Relaxed surfaces of IrCu3 (R-3m)

Miller indices refer to the conventional cell with roughly a = 2.6 Å, c = 49.6 Å. A slab's termination, or an adsorbate's site, needn't be the most stable one. Unless it was free, the lattice is the bulk crystal's, which may come from another functional.

A (0001) slab (6 Cu and 2 Ir atoms), relaxed in r2SCAN:
8
Lattice="2.6353 0 0 -1.3176 2.2822 0 0 0 28.8753" pbc="T T F"
Cu 0 0 7.203
Cu 1.318 0.761 9.175
Cu 0 1.521 11.167
Ir 0 0 13.326
Ir 1.318 0.761 15.549
Cu 0 1.521 17.708
Cu 0 0 19.701
Cu 1.318 0.761 21.672

A (01-18) slab (30 Cu and 10 Ir atoms), relaxed in r2SCAN:
40
Lattice="2.6353 0 0 0 17.6413 0 0 0 23.0048" pbc="T T F"
Ir 1.318 10.462 7.146
Ir 0 12.734 7.116
Cu 1.318 14.984 7.245
Cu 0 8.131 7.265
Cu 1.318 5.947 7.45
Cu 0 17.125 7.407
Cu 1.318 1.636 7.456
Cu 0 3.79 7.482
Ir 0 9.721 9.311
Ir 1.318 12.109 9.284
Cu 0 14.351 9.347
Cu 1.318 7.441 9.411
Cu 1.318 16.452 9.4
Cu 0 0.963 9.459
Cu 1.318 3.119 9.492
Cu 0 5.284 9.498
Cu 1.318 0.264 11.482
Cu 0 2.419 11.523
Cu 0 6.717 11.547
Ir 1.318 9.008 11.53
Ir 0 11.316 11.474
Cu 1.318 13.607 11.458
Cu 0 15.756 11.453
Cu 1.318 4.568 11.552
Cu 1.318 1.719 13.546
Cu 1.318 15.039 13.507
Cu 0 17.205 13.513
Cu 0 3.872 13.605
Cu 0 12.883 13.593
Cu 1.318 5.973 13.658
Ir 0 8.215 13.72
Ir 1.318 10.603 13.694
Cu 0 1.046 15.548
Cu 1.318 16.533 15.522
Cu 1.318 3.199 15.598
Cu 0 14.377 15.555
Cu 1.318 12.193 15.739
Cu 0 5.34 15.76
Ir 1.318 7.589 15.889
Ir 0 9.861 15.859

A (0 1 -1 11) slab (36 Cu and 12 Ir atoms), relaxed in r2SCAN:
48
Lattice="2.6353 0 0 1.3176 18.5527 0 0 0 26.3168" pbc="T T F"
Cu 2.635 8.057 7.578
Cu 1.318 10.173 7.676
Cu 2.635 12.36 7.689
Ir 1.318 14.702 7.82
Ir 2.635 16.966 8.059
Cu 2.635 0.635 8.453
Cu 1.318 2.747 8.872
Cu 2.635 4.888 9.143
Cu 1.318 7.014 9.389
Cu 2.635 9.23 9.671
Cu 1.318 11.419 9.756
Ir 2.635 13.714 9.882
Ir 1.318 16.095 10.135
Cu 2.635 18.325 10.467
Cu 2.635 1.859 10.777
Cu 1.318 4.002 11.074
Cu 2.635 6.145 11.353
Cu 1.318 8.288 11.624
Cu 2.635 10.453 11.814
Ir 1.318 12.764 11.987
Ir 2.635 15.073 12.212
Cu 1.318 17.343 12.469
Cu 1.318 0.924 12.731
Cu 2.635 3.06 13.012
Cu 1.318 5.199 13.304
Cu 2.635 7.335 13.585
Cu 1.318 9.469 13.848
Ir 2.635 11.738 14.105
Ir 1.318 14.047 14.33
Cu 2.635 16.359 14.503
Cu 1.318 18.523 14.693
Cu 1.318 2.114 14.964
Cu 2.635 4.257 15.242
Cu 1.318 6.4 15.54
Cu 2.635 8.487 15.85
Ir 1.318 10.717 16.182
Ir 2.635 13.097 16.434
Cu 1.318 15.392 16.56
Cu 2.635 17.581 16.645
Cu 2.635 1.245 16.927
Cu 1.318 3.371 17.174
Cu 2.635 5.512 17.445
Cu 1.318 7.624 17.864
Ir 2.635 9.846 18.258
Ir 1.318 12.109 18.497
Cu 2.635 14.451 18.628
Cu 1.318 16.639 18.641
Cu 1.318 0.202 18.738

A (01-15) slab (30 Cu and 10 Ir atoms), relaxed in r2SCAN:
40
Lattice="2.6353 0 0 1.3176 16.9896 0 0 0 25.1484" pbc="T T F"
Cu 2.635 5.092 7.551
Cu 1.318 3.011 7.706
Cu 2.635 0.912 7.786
Ir 2.635 15.676 7.91
Ir 1.318 13.433 8.214
Cu 2.635 11.159 8.587
Cu 1.318 9.044 9.006
Cu 2.635 6.929 9.234
Cu 1.318 4.799 9.564
Cu 2.635 2.652 9.779
Cu 1.318 0.572 9.95
Ir 1.318 15.337 10.14
Ir 2.635 12.971 10.451
Cu 1.318 10.727 10.808
Cu 2.635 8.603 11.118
Cu 1.318 6.476 11.382
Cu 2.635 4.33 11.652
Cu 1.318 2.197 11.897
Cu 2.635 0.084 12.137
Ir 2.635 14.809 12.408
Ir 1.318 12.528 12.74
Cu 2.635 10.263 13.011
Cu 1.318 8.15 13.251
Cu 2.635 6.017 13.496
Cu 1.318 3.872 13.766
Cu 2.635 1.744 14.03
Cu 2.635 16.61 14.34
Ir 1.318 14.366 14.697
Ir 2.635 12 15.008
Cu 1.318 9.775 15.199
Cu 2.635 7.696 15.369
Cu 1.318 5.548 15.584
Cu 2.635 3.418 15.915
Cu 1.318 1.303 16.142
Cu 1.318 16.178 16.562
Ir 2.635 13.903 16.935
Ir 1.318 11.661 17.239
Cu 1.318 7.336 17.443
Cu 2.635 9.436 17.363
Cu 2.635 5.256 17.597
